Relaxed surfaces of TaNb2C3 (Immm)

Miller indices refer to the conventional cell with roughly a = 3.2 Å, b = 4.5 Å, c = 9.5 Å. A slab's termination, or an adsorbate's site, needn't be the most stable one. Unless it was free, the lattice is the bulk crystal's, which may come from another functional.

A (103) slab (12 C, 8 Nb and 4 Ta atoms), relaxed in r2SCAN:
24
Lattice="4.4744 0 0 -2.2372 6.7146 0 0 0 21.6533" pbc="T T F"
C 2.237 0 7.422
C 0 2.225 7.424
C 2.237 4.49 7.457
Nb 2.237 2.236 7.619
Nb 0 4.481 7.614
Ta 2.237 6.713 7.607
C 0 4.482 9.649
C 2.237 6.687 9.636
C 2.237 2.266 9.677
Nb 2.237 0.042 9.783
Nb 0 2.213 9.783
Ta 2.237 4.467 9.778
Ta 2.237 2.253 11.876
Nb 0 4.508 11.87
Nb 2.237 6.679 11.87
C 2.237 0.034 12.018
C 0 2.239 12.005
C 2.237 4.454 11.976
Ta 2.237 0.007 14.047
Nb 0 2.24 14.039
Nb 2.237 4.485 14.034
C 0 0.006 14.232
C 2.237 2.231 14.196
C 0 4.496 14.23

A (103) slab with O added as an adsorbate (24 C, 16 Nb, 1 O and 8 Ta atoms), relaxed in r2SCAN with the first 24 atoms held:
49
Lattice="2.2372 6.7146 0 -8.9487 0 0 0 0 21.6533" pbc="T T F"
C -6.712 0 6.172
C -2.237 0 6.172
C -4.474 2.225 6.174
C 0 2.225 6.174
C -6.712 4.49 6.207
C -2.237 4.49 6.207
Nb -6.712 2.236 6.369
Nb -2.237 2.236 6.369
Nb -4.474 4.481 6.364
Nb 0 4.481 6.364
Ta -2.237 6.713 6.357
Ta 2.237 6.713 6.357
C -6.712 2.266 8.427
C -2.237 2.266 8.427
C -4.474 4.482 8.399
C 0 4.482 8.399
C -6.712 6.687 8.386
C -2.237 6.687 8.386
Nb -6.712 0.042 8.533
Nb -2.237 0.042 8.533
Nb -4.474 2.213 8.533
Nb 0 2.213 8.533
Ta -6.712 4.467 8.528
Ta -2.237 4.467 8.528
Ta -6.709 2.163 10.647
Ta -2.245 2.231 10.627
Nb 0.004 4.512 10.622
Nb -4.474 4.582 10.642
Nb -6.639 6.714 10.63
Nb -2.311 6.688 10.632
C -6.711 4.455 10.736
C -2.236 4.453 10.735
C -6.712 0.026 10.771
C -2.238 0.024 10.761
C -4.474 2.248 10.763
C -0.001 2.25 10.764
Ta -2.237 0.002 12.791
Nb -4.478 2.236 12.802
Nb 0.001 2.241 12.805
Nb -6.707 4.485 12.792
Nb -2.242 4.486 12.795
C -6.712 2.248 12.94
C -2.239 2.23 12.932
C -4.455 0.001 12.979
C -0.022 0.002 12.979
C -4.475 4.476 12.959
C 0 4.495 12.954
Ta -6.714 0.004 13.406
O -6.714 0.011 15.134

A (103) slab with O added as an adsorbate (24 C, 16 Nb, 1 O and 8 Ta atoms), relaxed in r2SCAN with the first 24 atoms held:
49
Lattice="2.2372 6.7146 0 -8.9487 0 0 0 0 21.6533" pbc="T T F"
C -6.712 0 6.172
C -2.237 0 6.172
C -4.474 2.225 6.174
C 0 2.225 6.174
C -6.712 4.49 6.207
C -2.237 4.49 6.207
Nb -6.712 2.236 6.369
Nb -2.237 2.236 6.369
Nb -4.474 4.481 6.364
Nb 0 4.481 6.364
Ta -2.237 6.713 6.357
Ta 2.237 6.713 6.357
C -6.712 2.266 8.427
C -2.237 2.266 8.427
C -4.474 4.482 8.399
C 0 4.482 8.399
C -6.712 6.687 8.386
C -2.237 6.687 8.386
Nb -6.712 0.042 8.533
Nb -2.237 0.042 8.533
Nb -4.474 2.213 8.533
Nb 0 2.213 8.533
Ta -6.712 4.467 8.528
Ta -2.237 4.467 8.528
Ta -6.714 2.318 10.648
Ta -2.232 2.257 10.627
Nb -4.544 4.48 10.625
Nb 0.07 4.501 10.628
Nb -6.711 6.622 10.632
Nb -2.242 6.683 10.619
C -6.712 4.458 10.734
C -2.237 4.46 10.727
C -6.712 0.026 10.774
C -2.237 0.027 10.774
C -4.474 2.232 10.764
C 0 2.233 10.764
Nb -4.479 2.238 12.805
Nb 0.005 2.244 12.801
Nb -2.239 4.485 12.78
Ta -4.482 6.711 12.804
Ta 0.005 6.714 12.807
C -2.237 2.229 12.935
C -4.476 0 12.966
C 0 0.012 12.971
C -6.713 2.219 12.95
C -4.457 4.493 12.977
C -0.017 4.494 12.977
Nb -6.712 4.478 13.45
O -6.713 4.462 15.158

A (103) slab (24 C, 16 Nb and 8 Ta atoms), relaxed in r2SCAN with the first 24 atoms held:
48
Lattice="2.2372 6.7146 0 -8.9487 0 0 0 0 21.6533" pbc="T T F"
C -6.712 0 6.172
C -2.237 0 6.172
C -4.474 2.225 6.174
C 0 2.225 6.174
C -6.712 4.49 6.207
C -2.237 4.49 6.207
Nb -6.712 2.236 6.369
Nb -2.237 2.236 6.369
Nb -4.474 4.481 6.364
Nb 0 4.481 6.364
Ta -2.237 6.713 6.357
Ta 2.237 6.713 6.357
C -6.712 2.266 8.427
C -2.237 2.266 8.427
C -4.474 4.482 8.399
C 0 4.482 8.399
C -6.712 6.687 8.386
C -2.237 6.687 8.386
Nb -6.712 0.042 8.533
Nb -2.237 0.042 8.533
Nb -4.474 2.213 8.533
Nb 0 2.213 8.533
Ta -6.712 4.467 8.528
Ta -2.237 4.467 8.528
Ta -6.713 2.249 10.622
Ta -2.235 2.252 10.622
Nb -4.472 4.51 10.617
Nb -0.002 4.507 10.616
Nb -6.711 6.683 10.615
Nb -2.239 6.679 10.615
C -6.711 4.454 10.73
C -2.236 4.454 10.731
C -6.712 0.033 10.774
C -2.238 0.032 10.771
C -4.474 2.24 10.758
C 0 2.24 10.759
Ta -6.712 0.007 12.798
Ta -2.236 0.008 12.797
Nb -4.474 2.24 12.789
Nb 0 2.241 12.79
Nb -6.712 4.484 12.782
Nb -2.237 4.485 12.784
C -6.712 2.232 12.945
C -2.237 2.231 12.946
C -4.475 0.006 12.98
C 0 0.006 12.98
C -4.474 4.497 12.976
C 0 4.497 12.977

A (103) slab (24 C, 16 Nb and 8 Ta atoms), relaxed in HSE06+D4 with the first 24 atoms held:
48
Lattice="2.2372 6.7146 0 -8.9487 0 0 0 0 21.6533" pbc="T T F"
C -6.712 0 6.172
C -2.237 0 6.172
C -4.474 2.225 6.174
C 0 2.225 6.174
C -6.712 4.49 6.207
C -2.237 4.49 6.207
Nb -6.712 2.236 6.369
Nb -2.237 2.236 6.369
Nb -4.474 4.481 6.364
Nb 0 4.481 6.364
Ta -2.237 6.713 6.357
Ta 2.237 6.713 6.357
C -6.712 2.266 8.427
C -2.237 2.266 8.427
C -4.474 4.482 8.399
C 0 4.482 8.399
C -6.712 6.687 8.386
C -2.237 6.687 8.386
Nb -6.712 0.042 8.533
Nb -2.237 0.042 8.533
Nb -4.474 2.213 8.533
Nb 0 2.213 8.533
Ta -6.712 4.467 8.528
Ta -2.237 4.467 8.528
Ta -6.711 2.246 10.598
Ta -2.237 2.246 10.598
Nb -4.474 4.505 10.593
Nb 0 4.505 10.593
Nb -6.711 6.688 10.596
Nb -2.237 6.688 10.596
C -6.711 0.026 10.732
C -2.237 0.026 10.732
C -4.474 2.239 10.723
C 0 2.239 10.723
C -6.712 4.46 10.703
C -2.238 4.46 10.703
Nb -4.474 2.239 12.738
Nb 0.001 2.239 12.738
Nb -6.711 4.486 12.734
Nb -2.237 4.486 12.734
Ta -6.711 0.006 12.751
Ta -2.236 0.006 12.751
C -4.473 0.004 12.934
C 0.001 0.004 12.934
C -6.712 2.236 12.903
C -2.237 2.236 12.903
C -4.474 4.493 12.921
C 0 4.493 12.921

A (103) slab with O added as an adsorbate (24 C, 16 Nb, 1 O and 8 Ta atoms), relaxed in HSE06+D4 with the first 24 atoms held:
49
Lattice="2.2372 6.7146 0 -8.9487 0 0 0 0 21.6533" pbc="T T F"
C -6.712 0 6.172
C -2.237 0 6.172
C -4.474 2.225 6.174
C 0 2.225 6.174
C -6.712 4.49 6.207
C -2.237 4.49 6.207
Nb -6.712 2.236 6.369
Nb -2.237 2.236 6.369
Nb -4.474 4.481 6.364
Nb 0 4.481 6.364
Ta -2.237 6.713 6.357
Ta 2.237 6.713 6.357
C -6.712 2.266 8.427
C -2.237 2.266 8.427
C -4.474 4.482 8.399
C 0 4.482 8.399
C -6.712 6.687 8.386
C -2.237 6.687 8.386
Nb -6.712 0.042 8.533
Nb -2.237 0.042 8.533
Nb -4.474 2.213 8.533
Nb 0 2.213 8.533
Ta -6.712 4.467 8.528
Ta -2.237 4.467 8.528
Nb -8.879 0.007 10.601
Ta -6.709 2.159 10.622
Ta -2.239 2.225 10.601
Nb 0.002 4.513 10.597
Nb -4.476 4.587 10.62
Nb -2.308 6.691 10.602
C -6.711 0.02 10.743
C -2.236 0.019 10.721
C -4.474 2.251 10.725
C 0.002 2.254 10.725
C -6.71 4.464 10.705
C -2.24 4.457 10.705
Ta -2.236 0.001 12.74
Nb -4.476 2.239 12.746
Nb 0.003 2.245 12.748
Nb -6.708 4.487 12.738
Nb -2.239 4.486 12.74
C -4.454 0 12.922
C -0.019 0.004 12.92
C -2.239 2.237 12.889
C -6.708 2.26 12.892
C -4.475 4.466 12.899
C 0.003 4.491 12.9
Ta -6.711 0.002 13.335
O -6.713 0.009 15.058

A (103) slab with O added as an adsorbate (24 C, 16 Nb, 1 O and 8 Ta atoms), relaxed in HSE06+D4 with the first 24 atoms held:
49
Lattice="2.2372 6.7146 0 -8.9487 0 0 0 0 21.6533" pbc="T T F"
C -6.712 0 6.172
C -2.237 0 6.172
C -4.474 2.225 6.174
C 0 2.225 6.174
C -6.712 4.49 6.207
C -2.237 4.49 6.207
Nb -6.712 2.236 6.369
Nb -2.237 2.236 6.369
Nb -4.474 4.481 6.364
Nb 0 4.481 6.364
Ta -2.237 6.713 6.357
Ta 2.237 6.713 6.357
C -6.712 2.266 8.427
C -2.237 2.266 8.427
C -4.474 4.482 8.399
C 0 4.482 8.399
C -6.712 6.687 8.386
C -2.237 6.687 8.386
Nb -6.712 0.042 8.533
Nb -2.237 0.042 8.533
Nb -4.474 2.213 8.533
Nb 0 2.213 8.533
Ta -6.712 4.467 8.528
Ta -2.237 4.467 8.528
Ta -6.713 2.319 10.624
Ta -2.235 2.256 10.602
Nb -4.543 4.48 10.597
Nb 0.07 4.503 10.596
Nb -6.709 6.625 10.612
Nb -2.24 6.687 10.594
C -6.712 0.021 10.728
C -2.236 0.023 10.73
C -4.475 2.232 10.727
C 0 2.235 10.724
C -6.712 4.466 10.716
C -2.237 4.466 10.7
Nb -4.476 2.236 12.748
Nb 0.002 2.248 12.744
Nb -2.237 4.486 12.726
Ta -2.233 0.001 12.754
Ta -4.479 6.709 12.751
C 0.001 0.02 12.911
C -6.713 2.214 12.896
C -2.236 2.233 12.89
C -4.456 4.486 12.913
C -0.019 4.49 12.917
C -2.239 6.714 12.913
Nb -6.712 4.475 13.36
O -6.711 4.46 15.057
